Relaxed structures from a DFT study of cyclo[CCHCHCHCH] adsorbed on Mo(111)

They can include metastable forms and reference structures, such as a clean host or a free molecule. Learned potentials proposed many of the starting structures, and made any amorphous part.

A slab (C5H4Mo84), relaxed in rev-vdW-DF2 with the first 42 atoms held:
93
Lattice="11.7814 0 0 -5.8907 10.203 0 0 0 25" pbc="T T F"
Mo 9.257 0.486 6
Mo 1.683 1.943 6
Mo 5.891 3.401 6
Mo -1.683 4.859 6
Mo 2.525 6.316 6
Mo 6.732 7.774 6
Mo -0.841 9.231 6
Mo 6.732 0.972 6.909
Mo -0.841 2.429 6.909
Mo 3.366 3.887 6.909
Mo 7.574 5.344 6.909
Mo 0 6.802 6.909
Mo 4.208 8.26 6.909
Mo -3.366 9.717 6.909
Mo 0 0 7.818
Mo 4.208 1.458 7.818
Mo 8.415 2.915 7.818
Mo 0.842 4.373 7.818
Mo 5.049 5.83 7.818
Mo -2.525 7.288 7.818
Mo 1.683 8.745 7.818
Mo 9.257 0.486 8.727
Mo 1.683 1.943 8.727
Mo 5.891 3.401 8.727
Mo -1.683 4.859 8.727
Mo 2.525 6.316 8.727
Mo 6.732 7.774 8.727
Mo -0.841 9.231 8.727
Mo 6.732 0.972 9.636
Mo -0.841 2.429 9.636
Mo 3.366 3.887 9.636
Mo 7.574 5.344 9.636
Mo 0 6.802 9.636
Mo 4.208 8.26 9.636
Mo -3.366 9.717 9.636
Mo 0 0 10.545
Mo 4.208 1.458 10.545
Mo 8.415 2.915 10.545
Mo 0.842 4.373 10.545
Mo 5.049 5.83 10.545
Mo -2.525 7.288 10.545
Mo 1.683 8.745 10.545
Mo 9.259 0.483 11.459
Mo 1.679 1.948 11.465
Mo 5.886 3.402 11.464
Mo -1.681 4.862 11.469
Mo 2.521 6.317 11.469
Mo 6.735 7.767 11.47
Mo -0.842 9.229 11.468
Mo 6.721 0.966 12.349
Mo -0.843 2.433 12.397
Mo 3.36 3.884 12.393
Mo 7.573 5.331 12.414
Mo 0.002 6.8 12.416
Mo 4.202 8.246 12.388
Mo -3.366 9.708 12.395
Mo 4.213 1.451 13.29
Mo 8.395 2.905 13.262
Mo 0.826 4.377 13.303
Mo 5.047 5.833 13.3
Mo -2.528 7.271 13.312
Mo 1.672 8.759 13.305
Mo 5.893 10.196 13.282
Mo 9.269 0.495 14.162
Mo 5.902 3.399 14.237
Mo 1.691 1.945 14.267
Mo -1.72 4.821 14.275
Mo 2.504 6.328 14.288
Mo 6.732 7.754 14.284
Mo -0.844 9.207 14.268
Mo 6.717 0.954 15.026
Mo -0.852 2.423 15.022
Mo 3.365 3.888 15.014
Mo 0.003 6.81 15.05
Mo 4.173 8.275 15.014
Mo -3.367 9.711 15.022
Mo 7.56 5.313 15.061
Mo 4.13 1.467 15.745
Mo 0.839 4.378 15.747
Mo 5.019 5.832 15.744
Mo -5.871 10.183 15.724
Mo -2.53 7.28 15.752
Mo 1.739 8.894 15.838
Mo 8.364 2.72 15.922
C 7.817 0.691 17.092
H 10.04 0.619 17.498
C 9.117 1.204 17.537
C 6.897 1.727 17.545
H 5.802 1.644 17.59
C 8.975 2.449 18.216
C 7.602 2.814 18.168
H 7.145 3.69 18.619
H 9.773 3.017 18.687

A slab (C5H4Mo84), relaxed in rev-vdW-DF2 with the first 42 atoms held:
93
Lattice="11.7814 0 0 -5.8907 10.203 0 0 0 25" pbc="T T F"
Mo 9.257 0.486 6
Mo 1.683 1.943 6
Mo 5.891 3.401 6
Mo -1.683 4.859 6
Mo 2.525 6.316 6
Mo 6.732 7.774 6
Mo -0.841 9.231 6
Mo 6.732 0.972 6.909
Mo -0.841 2.429 6.909
Mo 3.366 3.887 6.909
Mo 7.574 5.344 6.909
Mo 0 6.802 6.909
Mo 4.208 8.26 6.909
Mo -3.366 9.717 6.909
Mo 0 0 7.818
Mo 4.208 1.458 7.818
Mo 8.415 2.915 7.818
Mo 0.842 4.373 7.818
Mo 5.049 5.83 7.818
Mo -2.525 7.288 7.818
Mo 1.683 8.745 7.818
Mo 9.257 0.486 8.727
Mo 1.683 1.943 8.727
Mo 5.891 3.401 8.727
Mo -1.683 4.859 8.727
Mo 2.525 6.316 8.727
Mo 6.732 7.774 8.727
Mo -0.841 9.231 8.727
Mo 6.732 0.972 9.636
Mo -0.841 2.429 9.636
Mo 3.366 3.887 9.636
Mo 7.574 5.344 9.636
Mo 0 6.802 9.636
Mo 4.208 8.26 9.636
Mo -3.366 9.717 9.636
Mo 0 0 10.545
Mo 4.208 1.458 10.545
Mo 8.415 2.915 10.545
Mo 0.842 4.373 10.545
Mo 5.049 5.83 10.545
Mo -2.525 7.288 10.545
Mo 1.683 8.745 10.545
Mo 9.263 0.49 11.469
Mo 1.683 1.944 11.468
Mo 5.895 3.396 11.464
Mo -1.685 4.859 11.469
Mo 2.52 6.317 11.459
Mo 6.733 7.774 11.471
Mo -0.846 9.226 11.464
Mo 6.731 0.966 12.391
Mo -0.837 2.432 12.415
Mo 3.366 3.876 12.351
Mo 7.566 5.341 12.411
Mo -0.012 6.788 12.388
Mo 4.213 8.257 12.398
Mo -3.371 9.706 12.4
Mo 4.2 1.463 13.286
Mo 8.417 2.923 13.305
Mo 0.854 4.367 13.311
Mo 5.039 5.807 13.264
Mo -2.538 7.276 13.305
Mo 1.675 8.75 13.281
Mo 5.878 10.2 13.305
Mo 5.883 3.426 14.242
Mo 2.528 6.334 14.161
Mo 9.248 0.499 14.276
Mo 1.661 1.938 14.266
Mo -1.679 4.847 14.283
Mo 6.691 7.734 14.277
Mo -0.859 9.229 14.277
Mo 6.724 0.979 15.013
Mo 3.351 3.868 15.029
Mo 0.012 6.773 15.013
Mo 4.194 8.247 15.026
Mo -3.389 9.706 15.017
Mo -0.825 2.449 15.057
Mo 7.55 5.336 15.059
Mo -0.002 0.002 15.746
Mo 4.228 1.379 15.741
Mo 8.422 2.903 15.749
Mo -2.533 7.282 15.745
Mo 1.636 8.764 15.723
Mo 0.979 4.453 15.837
Mo 4.856 5.767 15.924
C 2.943 4.919 17.091
C 3.243 6.287 17.531
H 2.522 7.107 17.484
H 4.2 3.081 17.6
C 4.106 4.175 17.558
C 5.066 5.045 18.18
C 4.492 6.344 18.216
H 6.002 4.734 18.636
H 4.927 7.225 18.683

A slab (C5H4Mo84), relaxed in rev-vdW-DF2 with the first 42 atoms held:
93
Lattice="11.7814 0 0 -5.8907 10.203 0 0 0 25" pbc="T T F"
Mo 9.257 0.486 6
Mo 1.683 1.943 6
Mo 5.891 3.401 6
Mo -1.683 4.859 6
Mo 2.525 6.316 6
Mo 6.732 7.774 6
Mo -0.841 9.231 6
Mo 6.732 0.972 6.909
Mo -0.841 2.429 6.909
Mo 3.366 3.887 6.909
Mo 7.574 5.344 6.909
Mo 0 6.802 6.909
Mo 4.208 8.26 6.909
Mo -3.366 9.717 6.909
Mo 0 0 7.818
Mo 4.208 1.458 7.818
Mo 8.415 2.915 7.818
Mo 0.842 4.373 7.818
Mo 5.049 5.83 7.818
Mo -2.525 7.288 7.818
Mo 1.683 8.745 7.818
Mo 9.257 0.486 8.727
Mo 1.683 1.943 8.727
Mo 5.891 3.401 8.727
Mo -1.683 4.859 8.727
Mo 2.525 6.316 8.727
Mo 6.732 7.774 8.727
Mo -0.841 9.231 8.727
Mo 6.732 0.972 9.636
Mo -0.841 2.429 9.636
Mo 3.366 3.887 9.636
Mo 7.574 5.344 9.636
Mo 0 6.802 9.636
Mo 4.208 8.26 9.636
Mo -3.366 9.717 9.636
Mo 0 0 10.545
Mo 4.208 1.458 10.545
Mo 8.415 2.915 10.545
Mo 0.842 4.373 10.545
Mo 5.049 5.83 10.545
Mo -2.525 7.288 10.545
Mo 1.683 8.745 10.545
Mo 9.262 0.486 11.458
Mo 1.682 1.94 11.46
Mo 5.89 3.406 11.462
Mo -1.677 4.864 11.469
Mo 2.523 6.318 11.484
Mo 6.73 7.765 11.471
Mo -0.846 9.225 11.461
Mo 6.73 0.971 12.371
Mo -0.845 2.43 12.382
Mo 3.368 3.889 12.388
Mo 7.58 5.345 12.406
Mo 0 6.801 12.415
Mo 4.199 8.25 12.402
Mo -3.373 9.703 12.384
Mo 4.206 1.449 13.277
Mo 8.407 2.918 13.287
Mo 0.837 4.381 13.284
Mo 5.033 5.835 13.299
Mo -2.509 7.283 13.31
Mo 1.678 8.754 13.257
Mo 5.878 10.18 13.289
Mo 9.245 0.503 14.225
Mo -0.846 9.24 14.242
Mo 1.658 1.928 14.252
Mo 5.902 3.419 14.274
Mo -1.655 4.854 14.301
Mo 2.5 6.319 14.316
Mo 6.703 7.728 14.298
Mo 6.718 0.98 15.008
Mo -0.864 2.392 15.004
Mo 3.393 3.81 14.998
Mo 7.616 5.317 15.033
Mo -3.38 9.705 15.003
Mo -0.027 6.825 15.125
Mo 4.215 8.3 15.076
Mo 4.185 1.433 15.744
Mo 8.419 2.911 15.749
Mo 0.888 4.242 15.747
Mo 0.033 0.023 15.752
Mo 4.99 5.758 15.793
Mo -2.569 7.314 15.763
Mo 1.629 8.926 15.804
C 1.825 6.174 16.699
C 3.261 6.695 16.653
H 1.825 5.154 17.255
C 1.015 7.218 17.392
C 3.225 7.973 17.384
H 4.111 8.451 17.811
H 0.067 6.998 17.888
C 1.904 8.236 17.893
H 1.652 8.969 18.66

A slab (C5H4Mo84), relaxed in rev-vdW-DF2 with the first 42 atoms held:
93
Lattice="11.7814 0 0 -5.8907 10.203 0 0 0 25" pbc="T T F"
Mo 9.257 0.486 6
Mo 1.683 1.943 6
Mo 5.891 3.401 6
Mo -1.683 4.859 6
Mo 2.525 6.316 6
Mo 6.732 7.774 6
Mo -0.841 9.231 6
Mo 6.732 0.972 6.909
Mo -0.841 2.429 6.909
Mo 3.366 3.887 6.909
Mo 7.574 5.344 6.909
Mo 0 6.802 6.909
Mo 4.208 8.26 6.909
Mo -3.366 9.717 6.909
Mo 0 0 7.818
Mo 4.208 1.458 7.818
Mo 8.415 2.915 7.818
Mo 0.842 4.373 7.818
Mo 5.049 5.83 7.818
Mo -2.525 7.288 7.818
Mo 1.683 8.745 7.818
Mo 9.257 0.486 8.727
Mo 1.683 1.943 8.727
Mo 5.891 3.401 8.727
Mo -1.683 4.859 8.727
Mo 2.525 6.316 8.727
Mo 6.732 7.774 8.727
Mo -0.841 9.231 8.727
Mo 6.732 0.972 9.636
Mo -0.841 2.429 9.636
Mo 3.366 3.887 9.636
Mo 7.574 5.344 9.636
Mo 0 6.802 9.636
Mo 4.208 8.26 9.636
Mo -3.366 9.717 9.636
Mo 0 0 10.545
Mo 4.208 1.458 10.545
Mo 8.415 2.915 10.545
Mo 0.842 4.373 10.545
Mo 5.049 5.83 10.545
Mo -2.525 7.288 10.545
Mo 1.683 8.745 10.545
Mo 9.258 0.486 11.469
Mo 1.686 1.946 11.47
Mo 5.892 3.402 11.471
Mo -1.684 4.852 11.47
Mo 2.517 6.316 11.465
Mo 6.736 7.776 11.459
Mo -0.844 9.239 11.462
Mo 6.729 0.974 12.4
Mo -0.838 2.417 12.416
Mo 3.369 3.889 12.413
Mo 7.573 5.334 12.396
Mo -0.001 6.8 12.389
Mo 4.198 8.258 12.35
Mo -3.369 9.727 12.389
Mo 4.2 1.474 13.304
Mo 8.412 2.92 13.305
Mo 0.843 4.362 13.307
Mo 5.033 5.844 13.262
Mo -2.52 7.287 13.281
Mo 1.686 8.743 13.289
Mo 5.874 10.19 13.307
Mo 2.543 6.302 14.241
Mo 6.741 7.751 14.157
Mo 9.252 0.498 14.269
Mo 1.661 1.941 14.285
Mo 5.87 3.447 14.284
Mo -1.675 4.849 14.276
Mo -0.841 9.243 14.271
Mo 6.727 0.984 15.021
Mo 7.567 5.351 15.026
Mo 0.002 6.795 15.012
Mo 4.195 8.269 15.026
Mo -3.402 9.712 15.009
Mo -0.841 2.398 15.054
Mo 3.366 3.906 15.064
Mo 4.195 1.453 15.743
Mo 8.41 2.904 15.749
Mo -2.496 7.305 15.726
Mo 1.595 8.753 15.743
Mo 0.827 4.365 15.753
Mo 5.885 10.036 15.829
Mo 5.083 6.018 15.922
C 5.32 8.103 17.086
C 6.351 7.157 17.523
H 7.423 7.369 17.479
C 4.092 7.473 17.555
H 3.102 7.944 17.6
C 5.775 6.049 18.211
C 4.363 6.205 18.179
H 3.625 5.553 18.639
H 6.319 5.231 18.678

A slab (C5H4Mo84), relaxed in rev-vdW-DF2 with the first 42 atoms held:
93
Lattice="11.7814 0 0 -5.8907 10.203 0 0 0 25" pbc="T T F"
Mo 9.257 0.486 6
Mo 1.683 1.943 6
Mo 5.891 3.401 6
Mo -1.683 4.859 6
Mo 2.525 6.316 6
Mo 6.732 7.774 6
Mo -0.841 9.231 6
Mo 6.732 0.972 6.909
Mo -0.841 2.429 6.909
Mo 3.366 3.887 6.909
Mo 7.574 5.344 6.909
Mo 0 6.802 6.909
Mo 4.208 8.26 6.909
Mo -3.366 9.717 6.909
Mo 0 0 7.818
Mo 4.208 1.458 7.818
Mo 8.415 2.915 7.818
Mo 0.842 4.373 7.818
Mo 5.049 5.83 7.818
Mo -2.525 7.288 7.818
Mo 1.683 8.745 7.818
Mo 9.257 0.486 8.727
Mo 1.683 1.943 8.727
Mo 5.891 3.401 8.727
Mo -1.683 4.859 8.727
Mo 2.525 6.316 8.727
Mo 6.732 7.774 8.727
Mo -0.841 9.231 8.727
Mo 6.732 0.972 9.636
Mo -0.841 2.429 9.636
Mo 3.366 3.887 9.636
Mo 7.574 5.344 9.636
Mo 0 6.802 9.636
Mo 4.208 8.26 9.636
Mo -3.366 9.717 9.636
Mo 0 0 10.545
Mo 4.208 1.458 10.545
Mo 8.415 2.915 10.545
Mo 0.842 4.373 10.545
Mo 5.049 5.83 10.545
Mo -2.525 7.288 10.545
Mo 1.683 8.745 10.545
Mo 9.255 0.486 11.469
Mo 1.678 1.944 11.459
Mo 5.891 3.401 11.471
Mo -1.687 4.853 11.464
Mo 2.531 6.32 11.469
Mo 6.732 7.774 11.468
Mo -0.837 9.226 11.463
Mo 6.725 0.968 12.411
Mo -0.853 2.415 12.388
Mo 3.371 3.884 12.399
Mo 7.569 5.333 12.4
Mo -0.001 6.796 12.391
Mo 4.212 8.262 12.415
Mo -3.366 9.706 12.35
Mo 4.197 1.434 13.263
Mo 8.402 2.902 13.305
Mo 0.834 4.377 13.281
Mo 5.036 5.827 13.305
Mo -2.532 7.292 13.285
Mo 1.685 8.752 13.305
Mo -5.878 10.197 13.311
Mo 1.687 1.961 14.162
Mo -0.849 9.255 14.241
Mo 9.261 0.474 14.283
Mo 5.85 3.36 14.278
Mo -1.7 4.856 14.278
Mo 2.517 6.328 14.277
Mo 6.71 7.768 14.266
Mo -0.829 2.399 15.013
Mo 3.353 3.873 15.026
Mo 7.551 5.333 15.017
Mo -0.008 6.808 15.012
Mo -3.381 9.697 15.028
Mo 6.709 0.962 15.059
Mo 4.225 8.279 15.057
Mo 8.408 2.908 15.745
Mo 0.795 4.39 15.723
Mo 5.047 5.831 15.747
Mo -2.503 7.209 15.74
Mo 1.69 8.733 15.749
Mo 0.139 0.08 15.838
Mo 4.017 1.391 15.923
C 2.103 0.542 17.092
C 2.41 1.906 17.537
H 1.695 2.73 17.494
H -2.539 8.899 17.591
C -2.627 9.993 17.551
C 4.23 0.652 18.174
C 3.661 1.954 18.219
H 5.167 0.335 18.625
H 4.102 2.83 18.689
